Relaxed point defects in Ag2S (Cmcm)

Each is one defect in a periodic cell, named by the atoms that it adds and removes. Nearby atoms may have rearranged, and its site needn't be the most stable one. Unless it was free, the lattice is the bulk crystal's, which may come from another functional.

One Ag vacancy (Ag47S24), relaxed in r2SCAN:
71
Lattice="0 6.9581 -7.375 0 -6.9581 -7.375 -14.2879 0 -14.75" pbc="T T T"
S -11.915 -1.895 -24.052
Ag -11.902 0.816 -24.023
Ag -12.019 -3.349 -22.125
Ag -9.539 -0.05 -22.118
Ag -11.909 3.42 -22.115
S -11.913 -4.864 -20.281
S -9.5 -1.63 -20.281
Ag -11.897 -0.868 -20.281
Ag -7.144 -0.758 -20.281
S -11.892 1.847 -20.281
Ag -9.533 2.756 -20.281
Ag -12.019 -3.349 -18.438
Ag -9.539 -0.05 -18.445
Ag -4.749 -0.05 -18.445
Ag -11.909 3.42 -18.447
Ag -7.144 3.448 -18.415
S -9.515 -5.394 -16.551
Ag -9.545 -2.672 -16.615
Ag -4.743 -2.672 -16.615
S -7.144 -1.941 -16.61
Ag -7.144 0.763 -16.609
S -9.515 1.564 -16.636
S -4.772 1.564 -16.636
Ag -9.545 4.286 -16.572
S -7.144 5.017 -16.578
S -11.915 -1.895 -16.511
Ag -11.902 0.816 -16.54
Ag -7.144 -3.51 -14.773
Ag -9.549 0.03 -14.758
Ag -4.739 0.03 -14.758
Ag -7.144 3.453 -14.723
S -7.144 -5.042 -12.906
Ag -4.755 -4.202 -12.906
S 0 -1.587 -12.906
S -9.593 -1.523 -12.906
S -4.695 -1.523 -12.906
Ag -7.144 -1.042 -12.906
Ag -11.986 -0.455 -12.906
Ag -2.302 -0.455 -12.906
S -7.144 1.844 -12.906
S -2.375 2.094 -12.906
Ag -9.52 2.493 -12.906
Ag -4.768 2.493 -12.906
S -4.788 5.328 -12.906
Ag -2.379 -3.539 -11.072
Ag -9.549 0.03 -11.055
Ag -4.739 0.03 -11.055
Ag -7.144 3.453 -11.089
Ag -2.269 3.609 -11.063
Ag 0 -0.059 -11.021
Ag 0 -2.738 -9.267
S -2.373 -1.895 -9.302
Ag -2.385 0.816 -9.273
Ag -2.385 -6.142 -9.165
Ag -4.743 -2.672 -9.197
Ag -7.144 0.763 -9.203
S 0 1.536 -9.193
S -4.772 1.564 -9.176
Ag 0 4.22 -9.17
S -2.373 5.063 -9.136
Ag -2.269 -3.349 -7.375
Ag -4.749 -0.05 -7.368
Ag -2.379 3.42 -7.365
Ag 0 6.9 -7.416
Ag 0 -0.002 -7.32
S 0 -1.632 -5.531
Ag -2.39 -0.868 -5.531
S -2.396 1.847 -5.531
Ag 0 2.684 -5.531
Ag 0 -0.002 -3.743
S 0 1.536 -1.869
